Relaxed structures from a DFT study of V on Si's site at the Si core of the basal 90° Shockley partial in SiC (P63mc)

They can include metastable forms and reference structures, such as a clean host or a free molecule. Learned potentials proposed many of the starting structures, and made any amorphous part.

The defect in the dipole's cell (C448Si447V, charge +2, net moment 1 μB), relaxed in r2SCAN:
896
Lattice="19.5527 -20.1928 -1.5565 17.7566 20.1928 1.5522 0 0 12.3107" pbc="T T T"
Si 8.974 -2.386 -0.185
C 8.89 -5.504 -0.063
C 17.577 -17.964 -0.011
Si 19.374 -17.339 -0.007
C 19.454 -15.448 -0.009
Si 15.941 -14.792 -0.011
Si 21.245 -14.822 -0.011
C 15.969 -12.905 -0.011
C 21.283 -12.92 -0.013
Si 14.206 -12.273 -0.011
Si 19.512 -12.287 -0.011
Si 24.853 -12.312 -0.02
C 14.204 -10.403 -0.012
C 19.52 -10.395 -0.011
C 24.866 -10.397 -0.014
Si 12.429 -9.789 -0.014
Si 17.741 -9.765 -0.011
Si 23.083 -9.757 -0.012
Si 28.435 -9.768 -0.016
C 12.411 -7.917 -0.019
C 17.72 -7.873 -0.01
C 23.077 -7.842 -0.01
C 28.445 -7.832 -0.009
Si 8.883 -7.352 -0.035
Si 14.17 -7.282 -0.012
Si 19.487 -7.242 -0.009
Si 24.857 -7.205 -0.009
Si 30.242 -7.217 -0.015
C 14.129 -5.406 -0.009
C 19.435 -5.35 -0.008
C 24.829 -5.279 -0.007
C 30.27 -5.296 -0.017
Si 10.644 -4.887 -0.019
Si 5.411 -4.812 -0.021
Si 15.872 -4.748 -0.006
Si 21.195 -4.708 -0.008
Si 32.095 -4.698 -0.009
Si 26.617 -4.644 0.019
C 10.653 -3.056 -0.009
C 5.492 -2.926 -0.018
C 15.773 -2.857 0.001
C 21.08 -2.81 -0.01
C 32.186 -2.79 -0.009
Si 13.986 -2.254 0.003
Si 3.793 -2.238 0.011
Si 19.255 -2.197 -0.005
Si 24.594 -2.103 0.005
Si 30.415 -2.119 -0.021
C 13.784 -0.366 0.028
C 19.052 -0.311 -0.002
C 36.007 -0.304 -0.002
C 26.53 -2.672 0.1
C 4.055 -0.345 0.072
Si 5.934 0.244 0.123
Si 11.989 0.229 0.071
Si 27.157 0.539 0.384
Si 9.405 0.204 1.201
C 8.072 -3.028 1.363
Si 25.053 0.535 1.415
C 8.967 2.096 1.413
C 20.231 -17.979 1.534
C 22.119 -15.465 1.53
C 16.805 -15.432 1.528
Si 23.921 -14.851 1.522
Si 18.586 -14.806 1.528
C 13.325 -12.884 1.528
C 18.622 -12.911 1.527
C 23.953 -12.938 1.521
Si 16.857 -12.28 1.527
Si 22.179 -12.295 1.526
C 11.549 -10.411 1.526
C 16.859 -10.398 1.527
C 22.191 -10.393 1.527
C 27.54 -10.408 1.522
Si 9.772 -9.806 1.524
Si 15.084 -9.775 1.527
Si 20.408 -9.762 1.528
Si 25.76 -9.758 1.525
C 9.765 -7.944 1.511
C 15.062 -7.894 1.526
C 20.391 -7.861 1.529
C 25.763 -7.829 1.528
Si 11.529 -7.324 1.526
Si 16.822 -7.256 1.529
Si 22.165 -7.227 1.53
Si 27.549 -7.195 1.531
C 6.258 -5.456 1.516
C 11.509 -5.464 1.529
C 16.772 -5.371 1.532
C 22.119 -5.328 1.53
C 27.558 -5.259 1.539
Si 8.03 -4.876 1.457
Si 13.241 -4.787 1.529
Si 18.523 -4.726 1.532
Si 23.888 -4.678 1.534
Si 29.393 -4.666 1.532
C 2.891 -2.87 1.542
C 13.167 -2.896 1.542
C 18.41 -2.832 1.536
C 23.77 -2.779 1.536
C 29.467 -2.762 1.532
Si 6.374 -2.358 1.526
Si 11.395 -2.311 1.526
Si 16.605 -2.216 1.542
Si 21.923 -2.173 1.534
Si 33.13 -2.178 1.534
C 21.687 -0.291 1.532
C 33.352 -0.283 1.509
Si 19.882 0.332 1.541
Si 35.167 0.34 1.53
Si 29.937 0.402 1.517
C 19.721 2.222 1.542
C 24.911 2.382 1.549
Si 5.183 2.797 1.545
Si 10.752 2.757 1.515
Si 16.15 2.823 1.546
Si 21.459 2.872 1.542
Si 31.863 2.899 1.543
C 5.248 4.699 1.536
C 10.687 4.66 1.531
C 16.066 4.713 1.543
C 21.394 4.752 1.546
C 31.92 4.779 1.544
Si 7.057 5.307 1.508
Si 12.468 5.315 1.539
Si 17.834 5.357 1.543
Si 28.426 5.46 1.547
C 7.077 7.231 1.527
C 12.444 7.226 1.541
C 17.798 7.251 1.543
C 23.118 7.284 1.547
C 28.425 7.32 1.543
Si 10.655 7.851 1.538
Si 16.012 7.87 1.543
Si 21.339 7.891 1.544
Si 26.651 7.919 1.547
C 10.659 9.772 1.542
C 16.008 9.765 1.544
C 21.329 9.766 1.543
C 26.644 9.775 1.538
Si 14.231 10.399 1.544
Si 19.558 10.397 1.544
Si 24.867 10.385 1.54
C 14.254 12.308 1.547
C 19.573 12.287 1.545
C 24.866 12.25 1.535
Si 16.044 12.927 1.547
Si 21.349 12.9 1.542
C 21.391 14.781 1.543
Si 27.692 -2.089 1.624
C 11.155 -0.421 1.592
C 1.344 -0.316 1.552
C 16.391 -0.331 1.559
Si 3.155 0.303 1.569
Si 14.566 0.285 1.584
C 3.353 2.195 1.552
C 14.381 2.178 1.55
C 30.085 2.286 1.557
Si 26.659 2.996 1.597
C 26.665 4.843 1.57
Si 23.141 5.411 1.552
C 16.099 14.824 1.55
Si 17.897 15.449 1.55
C 18.008 17.347 1.557
Si 16.263 17.993 1.555
C 28.165 -0.239 1.724
C 6.745 -0.522 1.758
C 8.277 -0.526 2.472
Si 8.809 -2.357 2.906
Si 8.883 -7.339 3.045
C 8.879 -5.48 3.02
Si 10.618 -4.831 3.049
Si 24.677 -2.122 3.044
C 30.797 -0.251 3.023
C 24.406 -0.24 3.002
Si 7.942 2.719 2.972
C 7.954 4.643 3.026
C 17.573 -17.964 3.067
Si 19.37 -17.338 3.07
C 19.452 -15.447 3.068
Si 15.951 -14.78 3.068
Si 21.243 -14.821 3.067
C 15.975 -12.898 3.068
C 21.282 -12.919 3.065
Si 14.208 -12.275 3.069
Si 19.511 -12.287 3.067
Si 24.855 -12.313 3.058
C 14.206 -10.405 3.067
C 19.52 -10.395 3.067
C 24.867 -10.397 3.063
Si 12.431 -9.794 3.064
Si 17.741 -9.766 3.067
Si 23.084 -9.758 3.066
Si 28.433 -9.764 3.063
C 12.418 -7.927 3.06
C 17.719 -7.874 3.068
C 23.077 -7.843 3.067
C 28.442 -7.827 3.072
Si 14.172 -7.283 3.063
Si 19.487 -7.242 3.069
Si 24.857 -7.203 3.068
Si 30.238 -7.213 3.075
C 14.132 -5.407 3.064
C 19.434 -5.351 3.071
C 24.833 -5.286 3.067
C 30.264 -5.29 3.084
Si 5.411 -4.817 3.065
Si 15.871 -4.747 3.071
Si 21.196 -4.71 3.071
Si 32.094 -4.703 3.075
Si 26.621 -4.628 3.073
C 5.497 -2.94 3.073
C 10.575 -2.937 3.056
C 15.769 -2.853 3.078
C 21.079 -2.815 3.073
C 32.185 -2.802 3.081
C 26.576 -2.688 3.07
Si 3.788 -2.247 3.081
Si 13.976 -2.248 3.085
Si 19.257 -2.199 3.075
Si 30.419 -2.123 3.077
C 13.698 -0.366 3.14
C 3.972 -0.349 3.111
C 19.047 -0.315 3.075
C 36.001 -0.302 3.078
Si 5.767 0.241 3.147
Si 0.509 0.323 3.095
Si 17.242 0.313 3.087
Si 22.54 0.366 3.051
Si 32.567 0.37 3.06
C 6.068 2.132 3.068
C 11.661 2.12 3.086
C 17.069 2.205 3.083
C 22.353 2.249 3.08
C 32.707 2.257 3.079
C 27.526 2.374 3.145
Si 2.49 2.832 3.094
Si 13.45 2.782 3.09
Si 18.819 2.847 3.08
Si 24.064 2.936 3.1
Si 34.49 2.875 3.078
Si 29.28 3.003 3.089
C 13.376 4.681 3.081
C 18.739 4.731 3.081
C 24.03 4.801 3.099
C 29.299 4.847 3.083
Si 9.758 5.278 3.065
Si 15.155 5.335 3.082
Si 20.496 5.378 3.083
Si 25.78 5.448 3.105
Si 31.071 5.439 3.082
C 9.758 7.208 3.075
C 15.122 7.239 3.082
C 20.463 7.264 3.083
C 25.77 7.31 3.09
Si 7.978 7.86 3.069
Si 13.333 7.858 3.082
Si 18.681 7.88 3.082
Si 23.993 7.907 3.085
Si 29.31 7.921 3.082
C 13.333 9.766 3.083
C 18.673 9.766 3.082
C 23.984 9.77 3.08
Si 11.556 10.414 3.082
Si 16.9 10.398 3.083
Si 22.211 10.392 3.081
C 11.571 12.341 3.086
C 16.92 12.297 3.085
C 22.218 12.271 3.08
Si 13.372 12.945 3.085
Si 18.702 12.918 3.085
Si 23.991 12.87 3.074
C 13.417 14.849 3.088
C 18.756 14.808 3.087
Si 20.542 15.428 3.085
Si 15.23 15.464 3.089
C 15.335 17.365 3.092
Si 18.916 17.979 3.096
Si 11.818 0.22 3.187
Si 27.857 0.575 3.422
Si 8.34 0.213 4.293
C 8.058 -3.007 4.496
Si 29.997 0.544 4.5
C 8.795 2.082 4.503
C 20.23 -17.977 4.608
Si 22.04 -17.358 4.611
C 22.118 -15.463 4.604
C 16.803 -15.434 4.607
Si 18.586 -14.807 4.608
Si 23.92 -14.849 4.597
C 13.322 -12.89 4.607
C 18.622 -12.912 4.606
C 23.953 -12.937 4.597
Si 16.857 -12.28 4.607
Si 22.178 -12.295 4.602
C 11.549 -10.412 4.604
C 16.859 -10.398 4.607
C 22.191 -10.393 4.604
C 27.539 -10.408 4.599
Si 9.773 -9.807 4.598
Si 15.084 -9.774 4.605
Si 20.408 -9.761 4.606
Si 25.76 -9.757 4.603
C 9.765 -7.946 4.584
C 15.062 -7.891 4.604
C 20.393 -7.859 4.607
C 25.761 -7.828 4.607
Si 11.528 -7.322 4.589
Si 16.822 -7.256 4.606
Si 22.168 -7.225 4.607
Si 27.544 -7.185 4.612
C 6.258 -5.462 4.597
C 11.507 -5.459 4.582
C 16.771 -5.371 4.609
C 22.126 -5.323 4.608
C 27.535 -5.243 4.623
Si 8.022 -4.867 4.556
Si 13.247 -4.798 4.604
Si 18.523 -4.727 4.61
Si 23.901 -4.672 4.606
Si 29.342 -4.616 4.609
C 2.894 -2.865 4.622
C 13.181 -2.918 4.613
C 18.409 -2.834 4.613
C 23.815 -2.765 4.6
C 29.34 -2.634 4.607
Si 11.414 -2.364 4.626
Si 6.378 -2.299 4.609
Si 16.606 -2.217 4.617
Si 21.946 -2.174 4.604
Si 33.136 -2.178 4.611
C 1.359 -0.317 4.642
C 16.404 -0.331 4.624
C 21.701 -0.293 4.585
C 33.357 -0.284 4.608
Si 14.591 0.287 4.641
Si 19.886 0.332 4.605
Si 35.166 0.34 4.618
Si 25.114 0.399 4.589
C 3.367 2.189 4.635
C 14.396 2.18 4.623
C 19.72 2.221 4.617
C 24.958 2.287 4.629
C 30.134 2.384 4.624
Si 10.682 2.684 4.599
Si 5.203 2.783 4.628
Si 16.157 2.826 4.621
Si 21.457 2.871 4.617
Si 31.896 2.941 4.62
C 10.654 4.62 4.61
C 5.255 4.689 4.616
C 16.071 4.715 4.62
C 21.393 4.752 4.621
C 26.663 4.833 4.647
C 31.938 4.806 4.62
Si 7.064 5.293 4.588
Si 12.451 5.295 4.616
Si 17.837 5.359 4.62
Si 23.137 5.42 4.627
Si 28.426 5.452 4.631
C 7.08 7.223 4.604
C 12.435 7.216 4.618
C 17.799 7.252 4.621
C 23.115 7.29 4.624
C 28.426 7.314 4.623
Si 10.652 7.852 4.614
Si 16.013 7.87 4.62
Si 21.338 7.893 4.622
Si 26.651 7.917 4.626
C 10.658 9.773 4.619
C 16.008 9.765 4.621
C 21.328 9.768 4.62
C 26.643 9.773 4.616
Si 14.232 10.402 4.621
Si 19.557 10.397 4.621
Si 24.868 10.387 4.617
C 14.253 12.31 4.624
C 19.572 12.287 4.623
C 24.868 12.255 4.612
Si 16.044 12.928 4.624
Si 21.348 12.899 4.62
C 16.099 14.824 4.627
C 21.39 14.779 4.622
Si 17.897 15.45 4.627
C 18.007 17.35 4.634
Si 16.261 17.994 4.632
Si 27.396 -2.073 4.669
C 6.594 -0.402 4.688
Si 3.183 0.299 4.668
Si 26.665 2.982 4.673
C 11.024 -0.534 4.836
C 26.902 -0.235 4.776
C 9.482 -0.554 5.513
Si 8.974 -2.386 5.971
C 17.578 -17.965 6.143
Si 19.374 -17.339 6.148
C 19.454 -15.448 6.146
Si 15.941 -14.792 6.146
Si 21.245 -14.822 6.145
C 15.969 -12.905 6.145
C 21.283 -12.92 6.143
Si 14.206 -12.273 6.145
Si 19.512 -12.287 6.144
Si 24.853 -12.311 6.136
C 14.204 -10.403 6.143
C 19.52 -10.395 6.144
C 24.865 -10.397 6.141
Si 12.429 -9.789 6.142
Si 17.742 -9.765 6.145
Si 23.083 -9.757 6.143
Si 28.434 -9.765 6.139
C 12.411 -7.917 6.137
C 17.72 -7.873 6.145
C 23.076 -7.843 6.146
C 28.443 -7.829 6.146
Si 8.883 -7.352 6.12
Si 14.17 -7.282 6.143
Si 19.488 -7.242 6.146
Si 24.856 -7.203 6.146
Si 30.238 -7.213 6.138
C 8.89 -5.504 6.092
C 14.129 -5.406 6.147
C 19.436 -5.35 6.147
C 30.263 -5.29 6.135
Si 10.644 -4.887 6.136
Si 5.411 -4.812 6.134
Si 15.872 -4.749 6.149
Si 21.197 -4.708 6.146
Si 32.089 -4.696 6.144
C 10.653 -3.056 6.146
C 5.492 -2.926 6.137
C 21.084 -2.811 6.142
C 32.169 -2.786 6.14
Si 19.259 -2.198 6.149
Si 30.388 -2.118 6.126
C 24.259 -0.258 6.105
C 30.645 -0.223 6.086
Si 22.489 0.362 6.131
Si 32.514 0.376 6.13
C 11.688 2.121 6.142
Si 7.953 2.723 6.091
C 7.957 4.646 6.126
Si 9.759 5.281 6.144
Si 7.978 7.861 6.146
C 24.83 -5.284 6.152
Si 26.618 -4.627 6.183
C 15.772 -2.857 6.156
C 26.571 -2.685 6.247
Si 13.986 -2.254 6.158
Si 3.793 -2.238 6.167
Si 24.645 -2.121 6.166
C 13.783 -0.366 6.183
C 4.055 -0.345 6.227
C 19.055 -0.313 6.152
C 36.009 -0.304 6.152
Si 11.989 0.229 6.226
Si 0.503 0.325 6.169
Si 17.235 0.313 6.166
C 6.099 2.141 6.184
C 17.066 2.204 6.162
C 22.347 2.249 6.153
C 32.697 2.256 6.157
C 27.514 2.355 6.225
Si 13.463 2.795 6.153
Si 18.819 2.844 6.158
Si 24.062 2.941 6.151
Si 34.487 2.872 6.16
Si 29.27 2.956 6.179
C 13.381 4.688 6.156
C 18.739 4.73 6.159
C 24.028 4.802 6.159
C 29.293 4.819 6.169
Si 15.158 5.339 6.157
Si 20.496 5.377 6.16
Si 25.781 5.446 6.18
Si 31.065 5.429 6.161
C 9.758 7.211 6.152
C 15.123 7.24 6.158
C 20.463 7.263 6.16
C 25.77 7.308 6.167
Si 13.334 7.858 6.156
Si 18.681 7.88 6.16
Si 23.993 7.907 6.163
Si 29.31 7.922 6.16
C 13.334 9.765 6.158
C 18.673 9.766 6.16
C 23.984 9.77 6.157
Si 11.557 10.41 6.158
Si 16.899 10.398 6.16
Si 22.211 10.392 6.159
C 11.575 12.331 6.163
C 16.92 12.297 6.162
C 22.218 12.27 6.158
Si 13.373 12.944 6.164
Si 18.703 12.918 6.162
Si 23.992 12.867 6.153
C 13.42 14.847 6.167
C 18.756 14.809 6.164
Si 20.543 15.43 6.164
Si 15.231 15.463 6.167
C 15.338 17.364 6.17
Si 18.918 17.98 6.176
Si 5.934 0.244 6.279
Si 27.183 0.55 6.506
Si 9.405 0.204 7.357
C 8.072 -3.028 7.518
Si 8.03 -4.876 7.613
Si 25.06 0.542 7.575
C 8.967 2.096 7.568
C 20.231 -17.979 7.689
C 22.119 -15.465 7.685
C 16.805 -15.433 7.683
Si 23.921 -14.851 7.677
Si 18.586 -14.806 7.683
C 13.324 -12.886 7.684
C 18.622 -12.912 7.683
C 23.953 -12.938 7.677
Si 16.857 -12.28 7.683
Si 22.179 -12.296 7.681
C 11.548 -10.412 7.682
C 16.859 -10.398 7.682
C 22.191 -10.393 7.682
C 27.54 -10.408 7.677
Si 9.772 -9.806 7.679
Si 15.084 -9.776 7.683
Si 20.408 -9.762 7.683
Si 25.76 -9.758 7.68
C 9.765 -7.943 7.667
C 15.062 -7.894 7.681
C 20.391 -7.861 7.685
C 25.763 -7.83 7.685
Si 11.529 -7.324 7.681
Si 16.822 -7.257 7.684
Si 22.165 -7.228 7.684
Si 27.55 -7.197 7.69
C 6.258 -5.456 7.671
C 11.509 -5.464 7.684
C 16.771 -5.371 7.687
C 22.118 -5.329 7.686
C 27.558 -5.262 7.704
Si 13.24 -4.787 7.685
Si 18.523 -4.727 7.686
Si 23.887 -4.679 7.686
Si 29.393 -4.666 7.689
C 2.891 -2.87 7.697
C 13.167 -2.896 7.697
C 18.41 -2.833 7.688
C 23.771 -2.779 7.687
C 29.466 -2.763 7.693
Si 6.374 -2.358 7.682
Si 11.395 -2.311 7.681
Si 16.605 -2.216 7.696
Si 21.926 -2.175 7.685
Si 33.133 -2.178 7.679
Si 27.686 -2.095 7.743
C 11.155 -0.421 7.748
C 1.345 -0.316 7.707
C 16.39 -0.331 7.713
C 21.695 -0.292 7.682
C 33.359 -0.283 7.662
Si 3.155 0.304 7.724
Si 14.566 0.285 7.738
Si 19.885 0.332 7.693
Si 35.169 0.339 7.683
Si 29.938 0.404 7.677
C 3.353 2.195 7.707
C 14.381 2.178 7.705
C 19.723 2.222 7.696
C 30.083 2.287 7.714
C 24.911 2.383 7.708
Si 5.183 2.797 7.7
Si 10.751 2.757 7.671
Si 16.15 2.823 7.701
Si 21.46 2.873 7.694
Si 31.863 2.899 7.701
C 5.248 4.699 7.691
C 10.687 4.66 7.686
C 16.066 4.713 7.698
C 21.394 4.752 7.699
C 26.665 4.842 7.73
C 31.92 4.779 7.699
Si 7.057 5.307 7.664
Si 12.468 5.315 7.695
Si 17.834 5.357 7.698
Si 23.142 5.41 7.704
Si 28.426 5.46 7.705
C 7.077 7.231 7.682
C 12.443 7.227 7.696
C 17.798 7.251 7.698
C 23.118 7.284 7.702
C 28.425 7.32 7.699
Si 10.655 7.851 7.693
Si 16.012 7.87 7.698
Si 21.34 7.891 7.699
Si 26.65 7.919 7.703
C 10.658 9.773 7.697
C 16.008 9.765 7.699
C 21.329 9.766 7.698
C 26.644 9.776 7.694
Si 14.231 10.399 7.699
Si 19.558 10.397 7.699
Si 24.867 10.385 7.695
C 14.254 12.308 7.701
C 19.573 12.287 7.7
C 24.866 12.25 7.69
Si 16.044 12.927 7.702
Si 21.349 12.9 7.698
C 16.099 14.823 7.704
C 21.391 14.781 7.699
Si 17.897 15.449 7.705
C 18.008 17.346 7.711
Si 16.264 17.993 7.707
Si 26.66 2.994 7.758
C 6.745 -0.522 7.914
C 28.151 -0.242 7.869
C 8.277 -0.526 8.627
Si 8.808 -2.357 9.061
Si 7.942 2.719 9.127
C 17.574 -17.964 9.222
Si 19.37 -17.339 9.226
C 19.452 -15.447 9.223
Si 15.95 -14.781 9.223
Si 21.243 -14.821 9.222
C 15.975 -12.899 9.223
C 21.282 -12.919 9.22
Si 14.208 -12.276 9.224
Si 19.511 -12.287 9.222
Si 24.855 -12.314 9.213
C 14.206 -10.406 9.222
C 19.52 -10.395 9.222
C 24.867 -10.398 9.219
Si 12.431 -9.794 9.22
Si 17.741 -9.767 9.222
Si 23.084 -9.759 9.221
Si 28.435 -9.767 9.219
C 12.418 -7.927 9.215
C 17.719 -7.874 9.223
C 23.076 -7.843 9.223
C 28.445 -7.832 9.227
Si 8.883 -7.339 9.201
Si 14.172 -7.283 9.219
Si 19.486 -7.243 9.224
Si 24.857 -7.208 9.223
Si 30.242 -7.218 9.229
C 8.879 -5.48 9.175
C 14.132 -5.407 9.22
C 19.433 -5.352 9.226
C 24.829 -5.286 9.226
C 30.272 -5.297 9.235
Si 5.411 -4.817 9.22
Si 10.618 -4.831 9.205
Si 15.871 -4.746 9.226
Si 21.193 -4.71 9.224
Si 32.101 -4.705 9.228
Si 26.616 -4.648 9.232
C 5.497 -2.94 9.228
C 10.575 -2.937 9.212
C 15.769 -2.853 9.233
C 21.074 -2.815 9.223
C 32.205 -2.807 9.229
C 26.537 -2.686 9.22
Si 3.788 -2.247 9.236
Si 13.977 -2.248 9.241
Si 19.253 -2.199 9.228
Si 24.639 -2.111 9.203
Si 30.45 -2.124 9.219
C 19.045 -0.314 9.227
C 30.808 -0.253 9.174
C 36.002 -0.302 9.232
C 24.399 -0.233 9.159
Si 0.509 0.323 9.25
Si 17.24 0.313 9.24
Si 22.528 0.371 9.204
Si 32.569 0.366 9.212
C 6.068 2.132 9.223
C 11.661 2.12 9.242
C 17.068 2.205 9.237
C 22.348 2.251 9.236
C 32.709 2.254 9.233
Si 2.49 2.832 9.249
Si 13.45 2.782 9.245
Si 18.819 2.847 9.234
Si 34.49 2.874 9.234
C 7.954 4.643 9.181
C 13.376 4.681 9.236
C 18.739 4.732 9.236
C 29.296 4.843 9.239
Si 9.758 5.278 9.22
Si 15.155 5.335 9.237
Si 20.495 5.379 9.237
Si 31.07 5.436 9.238
C 9.758 7.208 9.23
C 15.122 7.239 9.237
C 20.463 7.264 9.238
C 25.769 7.31 9.246
Si 7.978 7.86 9.224
Si 13.333 7.858 9.237
Si 18.681 7.88 9.237
Si 23.992 7.907 9.241
Si 29.31 7.921 9.238
C 13.333 9.766 9.238
C 18.673 9.766 9.237
C 23.984 9.77 9.235
Si 11.556 10.413 9.236
Si 16.899 10.398 9.238
Si 22.211 10.392 9.236
C 11.572 12.341 9.239
C 16.92 12.297 9.24
C 22.218 12.271 9.236
Si 13.372 12.945 9.239
Si 18.702 12.918 9.24
Si 23.991 12.87 9.229
C 13.417 14.849 9.239
C 18.756 14.808 9.242
Si 20.543 15.428 9.24
Si 15.23 15.464 9.242
C 15.336 17.365 9.243
C 13.698 -0.366 9.295
C 3.972 -0.349 9.266
Si 5.767 0.241 9.302
Si 11.818 0.22 9.343
C 27.523 2.358 9.309
Si 24.058 2.943 9.254
Si 29.279 2.996 9.25
C 24.028 4.804 9.254
Si 25.779 5.449 9.262
Si 18.916 17.979 9.251
Si 27.871 0.546 9.593
Si 8.34 0.213 10.449
Si 29.98 0.533 10.642
C 9.766 -7.946 10.739
Si 11.528 -7.322 10.745
C 11.507 -5.459 10.737
Si 8.022 -4.867 10.712
C 8.058 -3.007 10.651
C 21.687 -0.291 10.737
C 8.795 2.082 10.658
Si 7.064 5.293 10.743
C 20.229 -17.977 10.764
Si 22.039 -17.358 10.767
C 22.118 -15.463 10.759
C 16.803 -15.435 10.762
Si 18.585 -14.808 10.763
Si 23.92 -14.849 10.752
C 13.321 -12.892 10.763
C 18.622 -12.912 10.761
C 23.953 -12.937 10.752
Si 16.857 -12.28 10.762
Si 22.178 -12.295 10.758
C 11.549 -10.412 10.759
C 16.859 -10.398 10.762
C 22.191 -10.392 10.76
C 27.539 -10.409 10.755
Si 9.773 -9.807 10.754
Si 15.083 -9.774 10.76
Si 20.408 -9.761 10.761
Si 25.761 -9.759 10.758
C 15.061 -7.891 10.759
C 20.392 -7.859 10.762
C 25.763 -7.828 10.762
Si 16.822 -7.256 10.762
Si 22.166 -7.226 10.762
Si 27.549 -7.195 10.767
C 6.258 -5.462 10.753
C 16.77 -5.371 10.764
C 22.122 -5.324 10.763
C 27.545 -5.241 10.777
Si 13.247 -4.798 10.759
Si 18.522 -4.727 10.765
Si 23.892 -4.672 10.761
Si 29.368 -4.627 10.764
C 2.893 -2.865 10.777
C 13.181 -2.918 10.768
C 18.409 -2.833 10.768
C 23.791 -2.765 10.753
C 29.422 -2.666 10.76
Si 11.414 -2.364 10.781
Si 6.378 -2.299 10.764
Si 16.606 -2.217 10.772
Si 21.926 -2.172 10.757
Si 33.144 -2.179 10.766
V 27.423 -2.075 10.828
C 6.594 -0.402 10.844
C 1.358 -0.317 10.798
C 16.404 -0.331 10.779
C 33.361 -0.285 10.763
Si 3.182 0.299 10.824
Si 14.591 0.288 10.796
Si 19.878 0.333 10.758
Si 35.166 0.34 10.773
Si 25.065 0.423 10.755
C 3.367 2.189 10.791
C 14.396 2.18 10.778
C 19.716 2.222 10.772
C 24.944 2.3 10.787
C 30.138 2.379 10.777
Si 10.682 2.684 10.754
Si 5.203 2.782 10.784
Si 16.157 2.826 10.776
Si 21.452 2.874 10.773
Si 31.895 2.937 10.775
Si 26.661 2.975 10.83
C 10.654 4.62 10.766
C 5.255 4.688 10.771
C 16.071 4.715 10.775
C 21.391 4.754 10.776
C 26.661 4.828 10.803
C 31.938 4.804 10.775
Si 12.451 5.295 10.772
Si 17.837 5.359 10.775
Si 23.135 5.422 10.782
Si 28.424 5.449 10.787
C 7.08 7.223 10.759
C 12.436 7.215 10.773
C 17.799 7.252 10.776
C 23.114 7.292 10.779
C 28.425 7.312 10.779
Si 10.653 7.851 10.77
Si 16.013 7.87 10.775
Si 21.337 7.894 10.777
Si 26.651 7.917 10.781
C 10.659 9.772 10.774
C 16.008 9.765 10.776
C 21.328 9.768 10.775
C 26.643 9.773 10.771
Si 14.232 10.401 10.776
Si 19.557 10.398 10.777
Si 24.868 10.387 10.772
C 14.253 12.31 10.778
C 19.572 12.287 10.778
C 24.867 12.255 10.767
Si 16.044 12.928 10.779
Si 21.348 12.899 10.776
C 16.099 14.824 10.781
C 21.39 14.779 10.777
Si 17.897 15.45 10.782
C 18.008 17.349 10.788
Si 16.262 17.993 10.785
C 26.828 -0.232 10.949
C 11.024 -0.534 10.991
C 9.483 -0.554 11.668
C 30.65 -0.225 12.237
Si 7.953 2.723 12.246
C 24.222 -0.252 12.261
Si 0.502 0.325 12.325
Si 17.234 0.313 12.322
Si 22.466 0.363 12.288
Si 32.51 0.374 12.282
C 6.099 2.141 12.339
C 11.688 2.121 12.297
C 17.065 2.205 12.318
C 22.339 2.251 12.308
C 32.699 2.255 12.312
Si 13.463 2.794 12.309
Si 18.818 2.845 12.315
Si 24.053 2.946 12.312
Si 29.271 2.948 12.33
Si 34.486 2.871 12.314
C 7.957 4.646 12.281
C 13.381 4.688 12.311
C 18.739 4.73 12.315
C 24.025 4.806 12.316
C 29.291 4.814 12.324
Si 9.759 5.281 12.3
Si 15.158 5.339 12.312
Si 20.495 5.377 12.316
Si 25.779 5.446 12.334
Si 31.064 5.427 12.316
C 9.759 7.211 12.307
C 15.124 7.24 12.313
C 20.463 7.263 12.316
C 25.769 7.308 12.322
Si 7.978 7.859 12.302
Si 13.334 7.857 12.311
Si 18.681 7.88 12.316
Si 23.992 7.907 12.318
Si 29.31 7.922 12.315
C 13.335 9.764 12.313
C 18.672 9.766 12.316
C 23.984 9.77 12.312
Si 11.558 10.408 12.314
Si 16.899 10.399 12.316
Si 22.211 10.392 12.314
C 11.578 12.329 12.318
C 16.92 12.298 12.318
C 22.218 12.27 12.313
Si 13.375 12.942 12.319
Si 18.702 12.918 12.317
Si 23.992 12.867 12.308
C 13.423 14.846 12.323
C 18.756 14.809 12.32
Si 20.543 15.43 12.319
Si 15.234 15.463 12.322
C 15.343 17.363 12.326
Si 18.917 17.98 12.331
C 27.514 2.34 12.376
